Relaxed crystal structures

Ba2CuHgO4 (P4/mmm), relaxed in r2SCAN+rVV10:
{"group": "P4/mmm", "cell": {"a": 3.87, "c": 9.545}, "sites": [["Hg", "1a", 0, 0, 0], ["Ba", "2h", 0.5, 0.5, 0.303], ["Cu", "1b", 0, 0, 0.5], ["O", "2e", 0, 0.5, 0.5], ["O", "2g", 0, 0, 0.2068]]}

SrCuO2 (Cmcm), relaxed in r2SCAN+rVV10:
{"group": "Cmcm", "cell": {"a": 3.557, "b": 16.199, "c": 3.901}, "sites": [["Sr", "4c", 0, 0.3318, 0.25], ["Cu", "4c", 0, 0.0616, 0.25], ["O", "4c", 0, 0.1791, 0.25], ["O", "4c", 0, 0.9447, 0.25]]}

Ba4CuO5 (Cmcm), relaxed in r2SCAN+rVV10:
{"group": "Cmcm", "cell": {"a": 3.9, "b": 49.62, "c": 3.948}, "sites": [["Cu", "4c", 0, 0.0203, 0.25], ["O", "4c", 0, 0.9824, 0.25], ["O", "4c", 0, 0.0586, 0.25], ["Ba", "4c", 0, 0.4445, 0.25], ["Ba", "4c", 0, 0.1118, 0.25], ["O", "4c", 0, 0.3886, 0.25], ["O", "4c", 0, 0.1671, 0.25], ["Ba", "4c", 0, 0.3331, 0.25], ["Ba", "4c", 0, 0.2223, 0.25], ["O", "4c", 0, 0.2778, 0.25]]}

Ra4CuO5 (Cmcm), relaxed in r2SCAN+rVV10:
{"group": "Cmcm", "cell": {"a": 4.052, "b": 50.891, "c": 4.04}, "sites": [["Cu", "4c", 0, 0.0198, 0.25], ["O", "4c", 0, 0.9831, 0.25], ["O", "4c", 0, 0.0569, 0.25], ["Ra", "4c", 0, 0.446, 0.25], ["Ra", "4c", 0, 0.1106, 0.25], ["O", "4c", 0, 0.3896, 0.25], ["O", "4c", 0, 0.1663, 0.25], ["Ra", "4c", 0, 0.3338, 0.25], ["Ra", "4c", 0, 0.2221, 0.25], ["O", "4c", 0, 0.2779, 0.25]]}

K2Lu2CuO5 (P-3m1), relaxed in r2SCAN+rVV10:
{"group": "P-3m1", "cell": {"a": 3.33, "c": 29.651}, "sites": [["K", "1a", 0, 0, 0], ["O", "2d", "1/3", "2/3", 0.0646], ["Cu", "2d", "2/3", "1/3", 0.086], ["O", "2d", "2/3", "1/3", 0.1515], ["Lu", "2c", 0, 0, 0.1877], ["O", "2d", "1/3", "2/3", 0.2267], ["K", "2d", "2/3", "1/3", 0.2919], ["O", "2c", 0, 0, 0.3572], ["Lu", "2d", "1/3", "2/3", 0.3959], ["O", "2d", "2/3", "1/3", 0.4347], ["K", "1b", 0, 0, 0.5]]}

Ra4CuO5 (Immm), relaxed in r2SCAN+rVV10:
{"group": "Immm", "cell": {"a": 3.966, "b": 4.118, "c": 24.646}, "sites": [["Cu", "2a", 0, 0, 0], ["O", "2d", 0, 0.5, 0], ["O", "4i", 0, 0, 0.078], ["Ra", "4i", 0, 0, 0.1924], ["O", "4i", 0, 0, 0.3048], ["Ra", "4i", 0, 0, 0.4218]]}

Ra4CuO5 (I4/m), relaxed in r2SCAN+rVV10:
{"group": "I4/m", "cell": {"a": 8.359, "c": 5.64}, "sites": [["Cu", "2a", 0, 0, 0], ["O", "2b", 0, 0, 0.5], ["O", "8h", 0.2427, 0.088, 0], ["Ra", "8h", 0.2066, 0.4006, 0]]}
